Relaxed surfaces of YCu8 (Immm)

Miller indices refer to the conventional cell with roughly a = 24.6 Å, b = 8.5 Å, c = 8.3 Å. A slab's termination, or an adsorbate's site, needn't be the most stable one. Unless it was free, the lattice is the bulk crystal's, which may come from another functional.

A (100) slab (56 Cu and 7 Y atoms), relaxed in r2SCAN with the first 21 atoms held:
63
Lattice="8.232 0 0 0 8.4552 0 0 0 27.5285" pbc="T T F"
Cu 0 3.01 11.575
Cu 0 5.446 11.575
Cu 2.058 2.114 12.525
Cu 6.174 2.114 12.525
Cu 2.058 6.341 12.525
Cu 6.174 6.341 12.525
Cu 4.116 1.218 13.475
Cu 4.116 7.237 13.475
Cu 1.898 0 13.75
Cu 6.334 0 13.75
Cu 0 1.762 13.77
Cu 1.197 4.228 13.758
Y 4.116 4.228 13.759
Cu 7.035 4.228 13.758
Cu 0 6.693 13.77
Cu 2.219 2.102 14.971
Cu 6.013 2.102 14.971
Cu 2.219 6.354 14.971
Cu 6.013 6.354 14.971
Cu 0 2.943 15.934
Cu 0 5.512 15.934
Cu 6.045 2.286 7.805
Cu 6.045 6.169 7.805
Cu 8.223 1.301 8.709
Cu 8.223 7.154 8.709
Cu 6.176 0 8.821
Cu 2.015 0 8.941
Y 4.146 4.228 9.022
Y 8.092 4.228 8.976
Cu 4.113 1.241 9.16
Cu 4.113 7.214 9.16
Cu 1.931 2.171 9.984
Cu 1.931 6.284 9.984
Cu 6.311 2.1 10.112
Cu 6.311 6.355 10.112
Y 0.045 0 11.312
Cu 2.942 0 11.306
Cu 5.336 0 11.31
Cu 4.104 2.461 11.279
Cu 2.207 4.228 11.262
Cu 6.008 4.228 11.308
Cu 4.104 5.994 11.279
Cu 2.045 4.228 16.13
Y 0.067 0 16.155
Y 4.114 0 16.228
Cu 6.18 4.228 16.154
Cu 4.114 2.938 16.473
Cu 4.114 5.518 16.473
Cu 6.305 2.069 17.394
Cu 6.305 6.387 17.394
Cu 1.922 2.142 17.472
Cu 1.922 6.313 17.472
Cu 2.969 4.228 18.382
Cu 2.204 0 18.532
Cu 5.328 4.228 18.514
Cu 4.086 1.755 18.64
Y 0.027 4.228 18.561
Cu 4.086 6.7 18.64
Cu 6.001 0 18.711
Cu 0.006 1.235 18.747
Cu 0.006 7.221 18.747
Cu 6.256 2.325 19.729
Cu 6.256 6.13 19.729

A (100) slab (56 Cu and 7 Y atoms), relaxed in r2SCAN with the first 25 atoms held:
63
Lattice="8.232 0 0 0 8.4552 0 0 0 26.5656" pbc="T T F"
Cu 1.958 2.109 11.594
Cu 6.274 2.109 11.594
Cu 1.958 6.346 11.594
Cu 6.274 6.346 11.594
Cu 4.116 2.956 12.483
Cu 4.116 5.499 12.483
Y 4.116 0 12.817
Cu 2.06 4.228 12.809
Cu 6.172 4.228 12.809
Y 0 0 12.885
Cu 0 2.943 13.06
Cu 0 5.512 13.06
Cu 2.219 2.102 14.023
Cu 6.013 2.102 14.023
Cu 2.219 6.354 14.023
Cu 6.013 6.354 14.023
Cu 1.898 0 15.245
Cu 6.334 0 15.245
Cu 0 1.762 15.224
Cu 1.197 4.228 15.236
Y 4.116 4.228 15.235
Cu 7.035 4.228 15.236
Cu 0 6.693 15.224
Cu 4.116 1.218 15.52
Cu 4.116 7.237 15.52
Cu 0 2.926 7.88
Cu 0 5.529 7.88
Y 0 0 7.997
Cu 2.026 4.228 7.999
Cu 6.206 4.228 7.999
Y 4.116 0 8.153
Cu 4.116 3.019 8.349
Cu 4.116 5.436 8.349
Cu 1.992 2.038 9.008
Cu 6.24 2.038 9.008
Cu 1.992 6.418 9.008
Cu 6.24 6.418 9.008
Cu 2.151 0 10.339
Cu 6.081 0 10.339
Cu 0 1.34 10.359
Cu 4.116 1.69 10.38
Y 0 4.228 10.357
Cu 2.917 4.228 10.393
Cu 5.315 4.228 10.393
Cu 4.116 6.765 10.38
Cu 0 7.116 10.359
Cu 2.074 2.16 16.46
Cu 6.158 2.16 16.46
Cu 2.074 6.295 16.46
Cu 6.158 6.295 16.46
Cu 0 3.025 17.49
Cu 0 5.43 17.49
Y 0 0 17.565
Cu 2.905 0 17.629
Cu 5.327 0 17.629
Cu 2.286 4.228 17.745
Cu 5.946 4.228 17.745
Cu 4.116 2.354 17.825
Cu 4.116 6.101 17.825
Cu 1.84 1.969 18.789
Cu 6.392 1.969 18.789
Cu 1.84 6.486 18.789
Cu 6.392 6.486 18.789

A (100) slab (56 Cu and 7 Y atoms), relaxed in r2SCAN with the first 32 atoms held:
63
Lattice="8.232 0 0 0 8.4552 0 0 0 27.5285" pbc="T T F"
Y 0 0 11.29
Cu 2.919 0 11.291
Cu 5.313 0 11.291
Cu 4.116 2.466 11.28
Cu 2.218 4.228 11.3
Cu 6.014 4.228 11.3
Cu 4.116 5.99 11.28
Cu 0 3.01 11.575
Cu 0 5.446 11.575
Cu 2.058 2.114 12.525
Cu 6.174 2.114 12.525
Cu 2.058 6.341 12.525
Cu 6.174 6.341 12.525
Cu 4.116 1.218 13.475
Cu 4.116 7.237 13.475
Cu 1.898 0 13.75
Cu 6.334 0 13.75
Cu 0 1.762 13.77
Cu 1.197 4.228 13.758
Y 4.116 4.228 13.759
Cu 7.035 4.228 13.758
Cu 0 6.693 13.77
Cu 2.219 2.102 14.971
Cu 6.013 2.102 14.971
Cu 2.219 6.354 14.971
Cu 6.013 6.354 14.971
Cu 0 2.943 15.934
Cu 0 5.512 15.934
Y 0 0 16.109
Y 4.116 0 16.177
Cu 2.06 4.228 16.185
Cu 6.172 4.228 16.185
Cu 6.032 2.292 7.802
Cu 6.032 6.164 7.802
Cu 8.218 1.303 8.698
Cu 8.218 7.152 8.698
Cu 6.169 0 8.81
Cu 2.007 0 8.938
Y 4.13 4.228 9.022
Y 8.085 4.228 8.976
Cu 4.105 1.242 9.16
Cu 4.105 7.213 9.16
Cu 1.926 2.175 9.989
Cu 1.926 6.28 9.989
Cu 6.308 2.1 10.106
Cu 6.308 6.355 10.106
Cu 4.115 2.934 16.481
Cu 4.115 5.521 16.481
Cu 6.299 2.069 17.395
Cu 6.299 6.386 17.395
Cu 1.92 2.138 17.473
Cu 1.92 6.317 17.473
Cu 2.974 4.228 18.413
Cu 2.2 0 18.519
Cu 5.331 4.228 18.534
Cu 4.085 1.739 18.635
Y 0.025 4.228 18.565
Cu 4.085 6.716 18.635
Cu 5.997 0 18.699
Cu 0.003 1.231 18.727
Cu 0.003 7.225 18.727
Cu 6.255 2.314 19.731
Cu 6.255 6.142 19.731

A (100) slab (56 Cu and 7 Y atoms), relaxed in r2SCAN with the first 34 atoms held:
63
Lattice="8.232 0 0 0 8.4552 0 0 0 27.5285" pbc="T T F"
Cu 6.255 2.314 6.548
Cu 6.255 6.142 6.548
Cu 5.997 0 7.58
Cu 0.003 1.231 7.552
Cu 4.085 1.739 7.644
Cu 4.085 6.716 7.644
Cu 0.003 7.225 7.552
Y 0.025 4.228 7.714
Cu 5.331 4.228 7.745
Cu 2.2 0 7.76
Cu 2.974 4.228 7.866
Cu 1.92 2.138 8.806
Cu 1.92 6.317 8.806
Cu 6.299 2.069 8.883
Cu 6.299 6.386 8.883
Cu 4.115 2.934 9.798
Cu 4.115 5.521 9.798
Y 4.116 0 10.101
Cu 2.06 4.228 10.093
Cu 6.172 4.228 10.093
Y 0 0 10.169
Cu 0 2.943 10.344
Cu 0 5.512 10.344
Cu 2.219 2.102 11.307
Cu 6.013 2.102 11.307
Cu 2.219 6.354 11.307
Cu 6.013 6.354 11.307
Cu 1.898 0 12.529
Cu 6.334 0 12.529
Cu 0 1.762 12.508
Cu 1.197 4.228 12.52
Y 4.116 4.228 12.519
Cu 7.035 4.228 12.52
Cu 0 6.693 12.508
Cu 4.11 1.224 12.794
Cu 4.11 7.231 12.794
Cu 6.169 2.119 13.742
Cu 6.169 6.336 13.742
Cu 2.051 2.113 13.78
Cu 2.051 6.342 13.78
Cu 8.231 3.003 14.712
Cu 8.231 5.452 14.712
Y 0.044 0 14.972
Cu 2.943 0 14.977
Cu 5.335 0 14.964
Cu 4.106 2.461 15.001
Cu 2.205 4.228 15.027
Cu 6.009 4.228 14.97
Cu 4.106 5.994 15.001
Cu 6.311 2.099 16.162
Cu 6.311 6.357 16.162
Cu 1.934 2.172 16.308
Cu 1.934 6.283 16.308
Cu 4.115 1.241 17.12
Cu 4.115 7.215 17.12
Cu 2.018 0 17.346
Y 4.147 4.228 17.261
Y 8.091 4.228 17.308
Cu 6.179 0 17.454
Cu 8.223 1.301 17.573
Cu 8.223 7.154 17.573
Cu 6.046 2.287 18.47
Cu 6.046 6.169 18.47

A (100) slab with H added as an adsorbate (56 Cu, 1 H and 7 Y atoms), relaxed in r2SCAN with the first 34 atoms held:
64
Lattice="8.232 0 0 0 8.4552 0 0 0 27.5285" pbc="T T F"
Cu 6.255 2.314 6.548
Cu 6.255 6.142 6.548
Cu 5.997 0 7.58
Cu 0.003 1.231 7.552
Cu 4.085 1.739 7.644
Cu 4.085 6.716 7.644
Cu 0.003 7.225 7.552
Y 0.025 4.228 7.714
Cu 5.331 4.228 7.745
Cu 2.2 0 7.76
Cu 2.974 4.228 7.866
Cu 1.92 2.138 8.806
Cu 1.92 6.317 8.806
Cu 6.299 2.069 8.883
Cu 6.299 6.386 8.883
Cu 4.115 2.934 9.798
Cu 4.115 5.521 9.798
Y 4.116 0 10.101
Cu 2.06 4.228 10.093
Cu 6.172 4.228 10.093
Y 0 0 10.169
Cu 0 2.943 10.344
Cu 0 5.512 10.344
Cu 2.219 2.102 11.307
Cu 6.013 2.102 11.307
Cu 2.219 6.354 11.307
Cu 6.013 6.354 11.307
Cu 1.898 0 12.529
Cu 6.334 0 12.529
Cu 0 1.762 12.508
Cu 1.197 4.228 12.52
Y 4.116 4.228 12.519
Cu 7.035 4.228 12.52
Cu 0 6.693 12.508
Cu 4.107 1.224 12.795
Cu 4.107 7.231 12.795
Cu 6.164 2.132 13.73
Cu 6.164 6.323 13.73
Cu 2.052 2.111 13.778
Cu 2.052 6.344 13.778
Cu 8.227 3.004 14.702
Cu 8.227 5.452 14.702
Cu 5.339 0 14.941
Y 0.055 0 14.976
Cu 2.949 0 14.989
Cu 4.102 2.458 15.007
Cu 2.197 4.228 15.023
Cu 5.999 4.228 15
Cu 4.102 5.997 15.007
Cu 6.308 2.046 16.138
Cu 6.308 6.409 16.138
Cu 1.924 2.176 16.315
Cu 1.924 6.279 16.315
Cu 4.115 1.243 17.132
Cu 4.115 7.212 17.132
Y 4.128 4.228 17.272
Y 8.031 4.228 17.294
Cu 2.016 0 17.35
Cu 6.164 0 17.528
Cu 8.217 1.296 17.589
Cu 8.217 7.16 17.589
Cu 6.032 2.366 18.442
Cu 6.032 6.09 18.442
H 6.056 4.228 18.729

A (100) slab with H added as an adsorbate (56 Cu, 1 H and 7 Y atoms), relaxed in r2SCAN with the first 36 atoms held:
64
Lattice="8.232 0 0 0 8.4552 0 0 0 27.5285" pbc="T T F"
Cu 6.032 2.292 6.552
Cu 6.032 6.164 6.552
Cu 8.218 1.303 7.448
Cu 8.218 7.152 7.448
Cu 6.169 0 7.56
Cu 2.007 0 7.688
Y 8.085 4.228 7.726
Y 4.13 4.228 7.772
Cu 4.105 1.242 7.91
Cu 4.105 7.213 7.91
Cu 1.926 2.175 8.739
Cu 1.926 6.28 8.739
Cu 6.308 2.1 8.856
Cu 6.308 6.355 8.856
Y 0 0 10.04
Cu 2.919 0 10.041
Cu 5.313 0 10.041
Cu 4.116 2.466 10.03
Cu 4.116 5.99 10.03
Cu 2.218 4.228 10.05
Cu 6.014 4.228 10.05
Cu 0 3.01 10.325
Cu 0 5.446 10.325
Cu 2.058 2.114 11.275
Cu 6.174 2.114 11.275
Cu 2.058 6.341 11.275
Cu 6.174 6.341 11.275
Cu 4.116 1.218 12.225
Cu 4.116 7.237 12.225
Cu 1.898 0 12.5
Cu 6.334 0 12.5
Cu 0 1.762 12.52
Cu 1.197 4.228 12.508
Y 4.116 4.228 12.509
Cu 7.035 4.228 12.508
Cu 0 6.693 12.52
Cu 2.203 2.078 13.731
Cu 6.017 2.087 13.7
Cu 2.208 6.376 13.738
Cu 6.019 6.368 13.722
Cu 8.226 2.939 14.683
Cu 8.227 5.515 14.677
Y 0.055 0.017 14.93
Cu 2.035 4.226 14.88
Cu 6.176 4.223 14.884
Y 4.132 0.008 14.985
Cu 4.106 2.942 15.197
Cu 4.109 5.521 15.208
Cu 6.286 2.054 16.094
Cu 6.305 6.365 16.13
Cu 1.933 2.134 16.213
Cu 1.912 6.303 16.229
Cu 2.962 4.221 17.124
Cu 5.316 4.227 17.228
Cu 2.21 -0.001 17.276
Cu 4.114 1.806 17.4
Y 0.025 4.207 17.369
Cu 4.074 6.691 17.378
Cu 5.984 8.447 17.411
Cu 8.227 7.231 17.482
Cu 0.043 1.255 17.592
Cu 6.292 2.343 18.453
Cu 6.238 6.135 18.454
H 7.901 2.44 18.85

A (100) slab with S added as an adsorbate (56 Cu, 1 S and 7 Y atoms), relaxed in r2SCAN with the first 34 atoms held:
64
Lattice="8.232 0 0 0 8.4552 0 0 0 27.5285" pbc="T T F"
Cu 6.255 2.314 6.548
Cu 6.255 6.142 6.548
Cu 5.997 0 7.58
Cu 0.003 1.231 7.552
Cu 4.085 1.739 7.644
Cu 4.085 6.716 7.644
Cu 0.003 7.225 7.552
Y 0.025 4.228 7.714
Cu 5.331 4.228 7.745
Cu 2.2 0 7.76
Cu 2.974 4.228 7.866
Cu 1.92 2.138 8.806
Cu 1.92 6.317 8.806
Cu 6.299 2.069 8.883
Cu 6.299 6.386 8.883
Cu 4.115 2.934 9.798
Cu 4.115 5.521 9.798
Y 4.116 0 10.101
Cu 2.06 4.228 10.093
Cu 6.172 4.228 10.093
Y 0 0 10.169
Cu 0 2.943 10.344
Cu 0 5.512 10.344
Cu 2.219 2.102 11.307
Cu 6.013 2.102 11.307
Cu 2.219 6.354 11.307
Cu 6.013 6.354 11.307
Cu 1.898 0 12.529
Cu 6.334 0 12.529
Cu 0 1.762 12.508
Cu 1.197 4.228 12.52
Y 4.116 4.228 12.519
Cu 7.035 4.228 12.52
Cu 0 6.693 12.508
Cu 4.107 1.23 12.793
Cu 4.107 7.226 12.793
Cu 6.167 2.134 13.728
Cu 6.167 6.321 13.728
Cu 2.052 2.12 13.776
Cu 2.052 6.335 13.776
Cu 8.228 3.005 14.728
Cu 8.228 5.451 14.728
Cu 5.332 0 14.905
Y 0.044 0 14.96
Cu 2.942 0 14.961
Cu 4.105 2.482 15.009
Cu 2.199 4.228 15.031
Cu 6.003 4.228 14.999
Cu 4.105 5.973 15.009
Cu 6.308 2.068 16.134
Cu 6.308 6.387 16.134
Cu 1.932 2.179 16.311
Cu 1.932 6.277 16.311
Cu 4.117 1.231 17.089
Cu 4.117 7.225 17.089
Cu 2.025 0 17.331
Cu 6.171 0 17.447
Y 4.131 4.228 17.35
Y 8.025 4.228 17.387
Cu 8.227 1.286 17.544
Cu 8.227 7.169 17.544
Cu 6.037 2.172 18.484
Cu 6.037 6.283 18.484
S 6.04 4.228 19.339
